Crystal record: BaRaSr4S6 (C2/m)

This crystal was derived from RaSr2S3 (P-3m1; itself a constructed crystal) by replacing 50% of the Ra by Ba in an ordered pattern.

The geometry is from HSE06 (our DFT code, 540 eV cutoff) under symmetry constraints. Single-point runs followed with r2SCAN+SOC (our DFT code). Values from r2SCAN (our DFT code) follow a separate relaxation.

Computing times, on virtual CPUs of a shared Intel Xeon server
Method | k-points | One run
HSE06 (our DFT code) | 4×4×4 | 3.5 min on 6 CPUs
r2SCAN (our DFT code) | 6×6×6 | 7 min on 2 CPUs
OFR2 (VASP) | 6×6×6 | not given
r2SCAN+SOC (our DFT code) | 6×6×6 | 4.2 min on 6 CPUs
ωB97X (VASP) | 3×3×3 | not given
One run is the wall time to compute the 12-atom cell from scratch, at fixed geometry with those k-points, plus any analysis of its bands, orbitals and charges, which differs between methods. Semilocal runs correct the energies, forces and stresses of HSE06 (our DFT code) for a coarse k-mesh, and a single run's time leaves them out.

The formation energy's elemental references include the S8 molecule. The HSE06 k-mesh is coarse, which can put its gap about 0.05 eV off.

Property | Method and value
Band gap (eV) | HSE06 gives 3.27, r2SCAN gives 2.72, r2SCAN+SOC gives 2.69
Formation energy (eV/atom) | HSE06 gives −2.280, r2SCAN gives −2.428
Volume per atom (Å³) | HSE06 gives 29.69, r2SCAN gives 29.84
Harmonic-mean hole mass (m_e) | r2SCAN gives 0.59

In HSE06 the gap is indirect. ωB97X typically makes a semiconductor's gap 4.2 eV too wide. The hybrid ωB97X in the program VASP disagrees on the band gap, giving 8.95 eV.

At 0 K, HSE06 finds no imaginary vibration at the zone centre.

The crystal is monoclinic (C2/m). Its primitive cell in POSCAR format:
BaRaSr4S6
1.0
-4.3719 0 0
0 7.5751 0
-2.186 -3.7875 -10.7563
S Sr Ba Ra
6 4 1 1
Direct
0.2505 0.751 0.499
0.7495 0.249 0.501
0.4097 0.9276 0.1805
0.9082 0.4212 0.1837
0.5903 0.0724 0.8195
0.0918 0.5788 0.8163
0.1702 0.1623 0.6596
0.6708 0.6634 0.6584
0.8298 0.8377 0.3404
0.3292 0.3366 0.3416
0 0 0
0.5 0.5 0